Relaxed structures from a DFT study of Fe on Si's site at the Frank partial of interstitial type in Si (Fd-3m)

They can include metastable forms and reference structures, such as a clean host or a free molecule. Learned potentials proposed many of the starting structures, and made any amorphous part.

The defect in the dipole's cell (FeSi623, net moment 4 μB), relaxed in r2SCAN:
624
Lattice="20.0514 -20.3168 -0.0005 20.2121 20.3168 -0.0013 0 0 15.3992" pbc="T T T"
Si 25.36 -12.39 0.017
Si 18.648 -9.759 0.022
Si 14.11 -9.169 0.003
Si 20.898 -9.011 0.045
Si 14.131 -6.777 0.048
Si 25.555 6.785 0.04
Si 18.796 9.02 0.039
Si 25.569 9.178 0.002
Si 21.043 9.771 0.017
Si 14.338 12.403 0.02
Si 25.374 -10.046 0.062
Si 27.66 -9.517 0.105
Si 27.655 -7.135 0.122
Si 20.922 -6.661 0.087
Si 29.919 -6.552 0.133
Si 23.201 -5.972 0.106
Si 16.366 -5.903 0.084
Si 23.243 -3.596 0.145
Si 16.381 -3.524 0.129
Si 11.798 -2.816 0.126
Si 18.66 -2.743 0.137
Si 21.033 2.747 0.13
Si 27.892 2.824 0.118
Si 23.31 3.529 0.118
Si 16.451 3.601 0.144
Si 23.322 5.91 0.066
Si 16.493 5.978 0.102
Si 9.779 6.562 0.132
Si 18.771 6.668 0.08
Si 12.043 7.144 0.121
Si 12.044 9.527 0.105
Si 14.326 10.059 0.06
Si 29.936 -4.154 0.176
Si 25.529 -2.885 0.17
Si 18.709 -0.371 0.198
Si 20.984 0.375 0.196
Si 14.165 2.891 0.174
Si 9.759 4.165 0.177
Si 25.519 -0.463 0.28
Si 14.176 0.467 0.291
Si 11.915 -0.298 0.43
Si 27.778 0.307 0.423
Si 8.301 -1.339 1.471
Si 31.39 1.351 1.47
Si 6.014 -1.135 1.595
Si 33.737 -1.113 1.65
Si 33.677 1.149 1.591
Si 19.749 -19.144 1.739
Si 35.848 -1.941 1.733
Si 5.955 1.126 1.652
Si 3.846 1.958 1.732
Si 37.814 1.981 1.724
Si 22.09 18.352 1.727
Si 19.943 19.162 1.742
Si 17.561 -15.995 1.825
Si 19.757 -15.206 1.836
Si 6.384 -4.768 1.84
Si 8.502 -3.635 1.841
Si 31.186 3.647 1.835
Si 33.303 4.78 1.833
Si 22.131 16.01 1.832
Si 24.121 -16.06 1.861
Si 26.446 -13.25 1.94
Si 13.073 -13.211 1.861
Si 19.757 -12.877 1.871
Si 15.257 -12.236 1.877
Si 21.99 -12.144 1.913
Si 15.266 -9.88 1.925
Si 10.792 -9.578 1.885
Si 17.497 -9.027 1.946
Si 10.851 -7.199 1.89
Si 33.332 -4.727 1.895
Si 35.627 -4.242 1.866
Si 6.365 4.741 1.893
Si 28.83 7.208 1.882
Si 22.189 9.03 1.946
Si 28.873 9.588 1.886
Si 24.416 9.888 1.925
Si 17.705 12.157 1.918
Si 24.427 12.246 1.886
Si 19.938 12.887 1.895
Si 26.61 13.223 1.866
Si 13.253 13.263 1.944
Si 19.936 15.219 1.85
Si 28.748 -10.438 2.03
Si 22.009 -9.809 1.969
Si 24.287 -9.183 1.99
Si 31.002 -7.488 2.042
Si 24.308 -6.819 2.027
Si 17.519 -6.668 2.004
Si 12.976 -6.038 1.977
Si 19.781 -5.889 2.018
Si 12.966 -3.602 2.042
Si 24.464 2.746 2.05
Si 26.723 3.606 2.033
Si 19.912 5.891 2.008
Si 26.711 6.044 1.968
Si 13.108 6.208 2.05
Si 22.173 6.668 1.988
Si 15.388 6.827 2.023
Si 8.698 7.499 2.041
Si 15.411 9.191 1.987
Si 17.685 9.821 1.961
Si 10.961 10.448 2.031
Si 26.588 -6.2 2.051
Si 26.624 -3.792 2.085
Si 19.812 -3.525 2.058
Si 28.901 -3.147 2.136
Si 15.231 -2.756 2.068
Si 22.099 -2.792 2.073
Si 22.123 -0.415 2.128
Si 17.57 0.414 2.132
Si 17.593 2.792 2.072
Si 10.792 3.156 2.138
Si 19.88 3.526 2.052
Si 13.071 3.8 2.087
Si 15.306 -0.354 2.189
Si 24.389 0.35 2.178
Si 28.814 -0.708 2.423
Si 10.878 0.717 2.429
Si 8.826 -0.069 3.334
Si 30.864 0.081 3.332
Si 5.037 -1.926 3.542
Si 34.653 1.939 3.538
Si 32.538 -1.583 3.571
Si 2.883 -1.156 3.643
Si 36.809 1.175 3.64
Si 7.155 1.597 3.572
Si 20.762 -18.342 3.669
Si 36.846 -1.139 3.658
Si 2.848 1.157 3.657
Si 34.506 4.228 3.749
Si 18.932 18.359 3.673
Si 20.837 -16 3.756
Si 23.053 -15.261 3.788
Si 16.462 -15.23 3.755
Si 16.424 -12.91 3.797
Si 23.085 -12.948 3.832
Si 18.641 -12.111 3.793
Si 11.93 -10.24 3.81
Si 14.084 -9.174 3.839
Si 9.703 -6.543 3.805
Si 5.181 -4.215 3.755
Si 9.726 -4.152 3.789
Si 32.249 -3.869 3.817
Si 7.447 3.882 3.816
Si 29.96 4.162 3.783
Si 29.976 6.552 3.797
Si 32.107 7.714 3.786
Si 27.733 10.247 3.815
Si 21.048 12.113 3.825
Si 27.78 12.612 3.795
Si 23.261 12.921 3.807
Si 16.615 12.962 3.84
Si 23.225 15.243 3.764
Si 16.645 15.277 3.794
Si 18.861 16.016 3.771
Si 25.365 -12.39 3.866
Si 25.389 -10.048 3.904
Si 18.646 -9.775 3.864
Si 20.897 -9.018 3.904
Si 14.13 -6.785 3.901
Si 20.921 -6.669 3.939
Si 23.323 5.909 3.917
Si 18.771 6.669 3.93
Si 25.556 6.785 3.891
Si 18.796 9.02 3.889
Si 25.573 9.178 3.852
Si 21.043 9.771 3.868
Si 14.323 10.059 3.909
Si 14.337 12.403 3.87
Si 27.67 -9.517 3.95
Si 27.656 -7.135 3.971
Si 29.92 -6.551 3.982
Si 23.2 -5.976 3.957
Si 16.377 -5.944 3.95
Si 29.937 -4.154 4.026
Si 23.242 -3.599 3.995
Si 16.388 -3.549 3.99
Si 25.528 -2.887 4.02
Si 11.798 -2.817 3.975
Si 18.661 -2.754 3.991
Si 18.708 -0.378 4.049
Si 20.983 0.371 4.046
Si 21.032 2.744 3.981
Si 27.89 2.823 3.967
Si 14.165 2.891 4.021
Si 23.309 3.528 3.968
Si 16.45 3.601 3.993
Si 9.759 4.165 4.027
Si 16.493 5.978 3.952
Si 9.778 6.563 3.982
Si 12.042 7.145 3.971
Si 12.04 9.528 3.954
Si 25.518 -0.465 4.13
Si 14.175 0.467 4.136
Si 11.914 -0.299 4.278
Si 27.777 0.306 4.273
Si 8.301 -1.339 5.321
Si 31.39 1.35 5.319
Si 6.013 -1.135 5.445
Si 33.678 1.151 5.443
Si 33.737 -1.111 5.502
Si 5.955 1.127 5.502
Si 19.75 -19.139 5.592
Si 35.847 -1.94 5.584
Si 3.846 1.959 5.583
Si 37.814 1.987 5.574
Si 22.089 18.353 5.577
Si 19.943 19.165 5.594
Si 24.12 -16.058 5.713
Si 17.561 -15.986 5.675
Si 19.759 -15.205 5.684
Si 13.061 -13.217 5.708
Si 19.767 -12.87 5.707
Si 15.238 -12.244 5.719
Si 10.798 -9.578 5.741
Si 10.851 -7.199 5.739
Si 6.385 -4.768 5.69
Si 33.332 -4.727 5.745
Si 35.627 -4.241 5.716
Si 8.503 -3.635 5.691
Si 31.182 3.645 5.685
Si 6.365 4.742 5.745
Si 33.298 4.776 5.682
Si 28.832 7.209 5.734
Si 28.878 9.588 5.74
Si 24.428 12.246 5.736
Si 19.938 12.886 5.746
Si 26.611 13.223 5.716
Si 19.936 15.218 5.701
Si 22.13 16.011 5.683
Si 26.446 -13.249 5.792
Si 22.001 -12.139 5.758
Si 15.223 -9.891 5.761
Si 22.035 -9.806 5.817
Si 24.307 -9.184 5.829
Si 17.457 -9.128 5.789
Si 12.973 -6.038 5.826
Si 26.712 6.044 5.819
Si 22.173 6.668 5.838
Si 22.19 9.03 5.796
Si 15.409 9.191 5.836
Si 17.684 9.82 5.811
Si 24.417 9.888 5.774
Si 17.705 12.156 5.768
Si 13.253 13.263 5.794
Si 28.746 -10.437 5.882
Si 31.002 -7.488 5.892
Si 24.309 -6.821 5.878
Si 17.535 -6.731 5.889
Si 26.589 -6.199 5.9
Si 19.784 -5.913 5.878
Si 26.625 -3.792 5.935
Si 12.966 -3.601 5.889
Si 19.81 -3.542 5.911
Si 22.097 -2.799 5.925
Si 15.228 -2.747 5.91
Si 24.463 2.744 5.9
Si 17.593 2.793 5.921
Si 19.88 3.526 5.901
Si 26.723 3.606 5.883
Si 13.071 3.799 5.936
Si 19.912 5.891 5.858
Si 13.108 6.208 5.899
Si 15.387 6.827 5.873
Si 8.697 7.499 5.892
Si 10.959 10.449 5.882
Si 28.902 -3.146 5.986
Si 22.121 -0.42 5.978
Si 15.305 -0.349 6.033
Si 24.387 0.347 6.028
Si 17.57 0.415 5.98
Si 10.792 3.156 5.987
Si 28.814 -0.707 6.273
Si 10.878 0.717 6.277
Si 8.826 -0.069 7.184
Si 30.864 0.082 7.183
Si 5.035 -1.924 7.391
Si 32.537 -1.583 7.421
Si 7.155 1.598 7.422
Si 34.656 1.947 7.388
Si 20.76 -18.329 7.522
Si 2.881 -1.152 7.492
Si 36.846 -1.136 7.507
Si 2.845 1.162 7.508
Si 36.81 1.179 7.49
Si 18.931 18.36 7.523
Si 20.832 -15.983 7.612
Si 23.052 -15.255 7.64
Si 16.465 -15.213 7.603
Si 16.419 -12.88 7.64
Si 18.625 -12.053 7.581
Si 5.181 -4.214 7.605
Si 9.726 -4.152 7.639
Si 29.961 4.164 7.635
Si 34.507 4.239 7.598
Si 29.981 6.555 7.65
Si 32.114 7.717 7.642
Si 27.78 12.612 7.646
Si 23.225 15.244 7.614
Si 16.645 15.277 7.644
Si 18.86 16.017 7.621
Si 23.083 -12.942 7.685
Si 25.364 -12.388 7.718
Si 11.944 -10.235 7.668
Si 14.104 -9.17 7.709
Si 14.129 -6.78 7.748
Si 9.704 -6.543 7.654
Si 32.249 -3.869 7.667
Si 7.447 3.883 7.667
Si 25.557 6.785 7.741
Si 18.796 9.02 7.739
Si 25.573 9.178 7.702
Si 21.043 9.771 7.717
Si 27.733 10.247 7.666
Si 21.049 12.113 7.674
Si 14.337 12.403 7.72
Si 23.261 12.921 7.657
Si 16.615 12.962 7.69
Si 25.382 -10.045 7.761
Fe 18.668 -9.684 7.75
Si 27.665 -9.517 7.804
Si 20.953 -9.046 7.762
Si 27.657 -7.134 7.822
Si 20.927 -6.686 7.797
Si 29.92 -6.551 7.832
Si 23.204 -5.975 7.809
Si 16.368 -5.919 7.786
Si 23.245 -3.598 7.846
Si 16.382 -3.534 7.826
Si 11.798 -2.816 7.824
Si 18.659 -2.75 7.836
Si 21.033 2.746 7.83
Si 27.892 2.825 7.818
Si 23.31 3.528 7.818
Si 16.45 3.602 7.842
Si 23.323 5.91 7.766
Si 16.493 5.979 7.801
Si 9.779 6.563 7.832
Si 18.771 6.669 7.779
Si 12.042 7.145 7.82
Si 12.04 9.528 7.804
Si 14.323 10.059 7.759
Si 29.937 -4.154 7.876
Si 25.531 -2.886 7.87
Si 18.709 -0.375 7.896
Si 20.983 0.372 7.895
Si 14.165 2.891 7.87
Si 9.759 4.165 7.877
Si 25.519 -0.464 7.98
Si 14.175 0.469 7.984
Si 11.915 -0.298 8.128
Si 27.778 0.307 8.123
Si 8.3 -1.339 9.171
Si 31.391 1.354 9.169
Si 6.013 -1.134 9.294
Si 33.738 -1.109 9.349
Si 33.679 1.154 9.291
Si 19.748 -19.137 9.44
Si 35.847 -1.94 9.432
Si 5.955 1.128 9.351
Si 3.847 1.961 9.433
Si 37.816 1.997 9.422
Si 22.088 18.355 9.427
Si 19.942 19.166 9.442
Si 17.561 -15.973 9.523
Si 19.744 -15.149 9.52
Si 6.384 -4.766 9.54
Si 8.503 -3.635 9.54
Si 31.187 3.65 9.535
Si 33.304 4.787 9.534
Si 22.13 16.012 9.532
Si 24.12 -16.056 9.563
Si 13.079 -13.204 9.562
Si 26.446 -13.248 9.643
Si 19.74 -12.79 9.551
Si 15.259 -12.217 9.581
Si 21.995 -12.127 9.61
Si 15.255 -9.861 9.64
Si 10.799 -9.578 9.593
Si 10.851 -7.198 9.589
Si 33.332 -4.727 9.595
Si 35.626 -4.24 9.565
Si 6.365 4.743 9.595
Si 28.833 7.209 9.585
Si 22.19 9.031 9.645
Si 28.878 9.589 9.59
Si 24.418 9.888 9.623
Si 17.705 12.156 9.618
Si 24.428 12.246 9.585
Si 19.938 12.887 9.595
Si 26.61 13.224 9.566
Si 13.253 13.263 9.644
Si 19.936 15.219 9.55
Si 28.746 -10.437 9.734
Si 22.056 -9.795 9.682
Si 24.322 -9.178 9.704
Si 17.468 -8.999 9.673
Si 31.002 -7.488 9.742
Si 24.316 -6.815 9.729
Si 17.508 -6.649 9.722
Si 12.973 -6.035 9.676
Si 19.777 -5.893 9.716
Si 12.966 -3.599 9.739
Si 24.465 2.747 9.75
Si 26.724 3.607 9.733
Si 19.912 5.891 9.707
Si 26.713 6.045 9.669
Si 13.108 6.208 9.749
Si 22.174 6.668 9.687
Si 15.387 6.827 9.723
Si 8.698 7.5 9.742
Si 15.41 9.191 9.686
Si 17.684 9.82 9.66
Si 10.959 10.448 9.733
Si 26.594 -6.196 9.751
Si 26.627 -3.789 9.785
Si 19.813 -3.527 9.757
Si 28.904 -3.144 9.836
Si 22.1 -2.791 9.772
Si 15.227 -2.744 9.757
Si 22.123 -0.414 9.827
Si 17.57 0.417 9.828
Si 17.593 2.794 9.77
Si 10.792 3.156 9.837
Si 19.88 3.527 9.75
Si 13.071 3.799 9.785
Si 15.304 -0.347 9.881
Si 24.389 0.35 9.878
Si 28.816 -0.706 10.122
Si 10.879 0.717 10.127
Si 8.826 -0.069 11.033
Si 30.865 0.084 11.031
Si 5.033 -1.922 11.241
Si 34.654 1.944 11.239
Si 32.538 -1.581 11.269
Si 2.879 -1.149 11.342
Si 36.811 1.181 11.336
Si 7.155 1.597 11.271
Si 20.757 -18.317 11.362
Si 20.823 -15.966 11.447
Si 36.846 -1.134 11.354
Si 2.841 1.167 11.356
Si 34.51 4.234 11.448
Si 18.931 18.36 11.372
Si 23.048 -15.254 11.488
Si 16.464 -15.219 11.458
Si 16.428 -12.897 11.497
Si 23.079 -12.942 11.533
Si 18.636 -12.074 11.507
Si 11.937 -10.234 11.523
Si 9.704 -6.543 11.504
Si 5.18 -4.212 11.454
Si 9.726 -4.152 11.489
Si 32.249 -3.867 11.516
Si 7.447 3.882 11.517
Si 29.963 4.165 11.484
Si 29.983 6.555 11.499
Si 32.116 7.719 11.491
Si 27.733 10.247 11.516
Si 21.049 12.113 11.524
Si 27.781 12.612 11.495
Si 23.261 12.922 11.506
Si 16.615 12.962 11.539
Si 23.225 15.244 11.463
Si 16.645 15.276 11.493
Si 18.86 16.017 11.47
Si 25.361 -12.388 11.567
Si 25.395 -10.046 11.622
Si 18.64 -9.736 11.573
Si 14.092 -9.165 11.562
Si 20.898 -9.007 11.59
Si 14.128 -6.772 11.6
Si 20.924 -6.658 11.638
Si 16.358 -5.885 11.641
Si 23.323 5.911 11.616
Si 18.771 6.669 11.629
Si 25.557 6.786 11.59
Si 18.796 9.02 11.588
Si 25.573 9.179 11.552
Si 21.043 9.771 11.566
Si 14.324 10.058 11.609
Si 14.337 12.403 11.57
Si 27.674 -9.517 11.661
Si 27.659 -7.134 11.673
Si 29.921 -6.55 11.683
Si 23.203 -5.97 11.655
Si 29.938 -4.153 11.726
Si 23.245 -3.594 11.694
Si 16.377 -3.511 11.684
Si 25.53 -2.884 11.719
Si 11.798 -2.815 11.674
Si 18.659 -2.742 11.685
Si 18.709 -0.37 11.746
Si 20.984 0.375 11.745
Si 21.033 2.748 11.68
Si 27.893 2.825 11.668
Si 14.165 2.892 11.72
Si 23.31 3.53 11.668
Si 16.451 3.601 11.692
Si 9.759 4.165 11.727
Si 16.493 5.978 11.651
Si 9.779 6.562 11.682
Si 12.043 7.144 11.671
Si 12.04 9.527 11.655
Si 25.519 -0.462 11.83
Si 14.175 0.469 11.834
Si 11.915 -0.298 11.978
Si 27.779 0.307 11.973
Si 8.3 -1.339 13.02
Si 31.391 1.353 13.019
Si 6.013 -1.134 13.144
Si 33.678 1.151 13.141
Si 33.737 -1.111 13.199
Si 5.954 1.127 13.201
Si 19.75 -19.134 13.284
Si 35.848 -1.94 13.28
Si 3.845 1.96 13.282
Si 37.813 1.986 13.274
Si 22.089 18.354 13.276
Si 19.944 19.169 13.289
Si 24.117 -16.057 13.412
Si 17.56 -15.989 13.375
Si 19.754 -15.192 13.388
Si 13.077 -13.208 13.411
Si 19.752 -12.862 13.423
Si 15.26 -12.229 13.429
Si 10.793 -9.577 13.445
Si 10.85 -7.197 13.441
Si 6.384 -4.767 13.388
Si 33.332 -4.727 13.444
Si 35.627 -4.24 13.414
Si 8.503 -3.635 13.39
Si 31.187 3.649 13.385
Si 6.363 4.742 13.443
Si 33.305 4.783 13.383
Si 28.833 7.209 13.434
Si 28.874 9.588 13.442
Si 24.428 12.246 13.435
Si 19.938 12.886 13.445
Si 26.61 13.224 13.415
Si 19.936 15.218 13.399
Si 22.13 16.011 13.381
Si 26.444 -13.25 13.491
Si 21.988 -12.139 13.461
Si 15.269 -9.872 13.473
Si 22.011 -9.804 13.513
Si 24.289 -9.18 13.539
Si 17.499 -9.014 13.507
Si 12.971 -6.033 13.527
Si 26.713 6.045 13.518
Si 22.173 6.668 13.537
Si 22.189 9.031 13.495
Si 15.411 9.191 13.536
Si 17.684 9.82 13.51
Si 24.416 9.888 13.472
Si 17.705 12.156 13.467
Si 13.254 13.264 13.494
Si 28.75 -10.438 13.587
Si 31.003 -7.488 13.592
Si 24.309 -6.817 13.576
Si 17.516 -6.655 13.553
Si 26.589 -6.198 13.6
Si 19.78 -5.883 13.566
Si 26.625 -3.791 13.635
Si 12.965 -3.596 13.591
Si 19.812 -3.52 13.606
Si 22.1 -2.789 13.622
Si 15.223 -2.733 13.614
Si 24.465 2.747 13.599
Si 17.594 2.795 13.62
Si 19.881 3.528 13.601
Si 26.724 3.607 13.583
Si 13.072 3.797 13.636
Si 19.912 5.892 13.557
Si 13.109 6.206 13.599
Si 15.388 6.826 13.573
Si 8.697 7.499 13.592
Si 10.962 10.448 13.585
Si 28.902 -3.146 13.686
Si 22.124 -0.412 13.677
Si 15.302 -0.34 13.736
Si 17.57 0.418 13.679
Si 24.39 0.351 13.728
Si 10.793 3.155 13.687
Si 28.815 -0.707 13.972
Si 10.879 0.716 13.978
Si 8.826 -0.07 14.883
Si 30.865 0.082 14.881
Si 5.037 -1.926 15.091
Si 32.537 -1.583 15.119
Si 7.155 1.597 15.121
Si 34.654 1.941 15.088
Si 20.761 -18.339 15.217
Si 2.883 -1.156 15.192
Si 36.846 -1.14 15.205
Si 2.846 1.157 15.206
Si 36.809 1.173 15.188
Si 18.933 18.361 15.219
Si 20.833 -15.997 15.306
Si 23.049 -15.259 15.339
Si 16.465 -15.227 15.307
Si 16.428 -12.905 15.348
Si 5.181 -4.215 15.304
Si 9.725 -4.151 15.339
Si 29.963 4.163 15.333
Si 34.509 4.231 15.298
Si 29.982 6.554 15.348
Si 32.116 7.717 15.339
Si 27.779 12.612 15.345
Si 23.225 15.243 15.312
Si 16.646 15.277 15.343
Si 18.862 16.018 15.319
Si 23.079 -12.945 15.383
Si 18.641 -12.097 15.356
Si 11.947 -10.236 15.366
Si 9.703 -6.542 15.355
Si 32.248 -3.869 15.366
Si 7.446 3.882 15.365
Si 27.726 10.247 15.365
Si 21.049 12.113 15.374
Si 23.261 12.921 15.356
Si 16.616 12.963 15.389
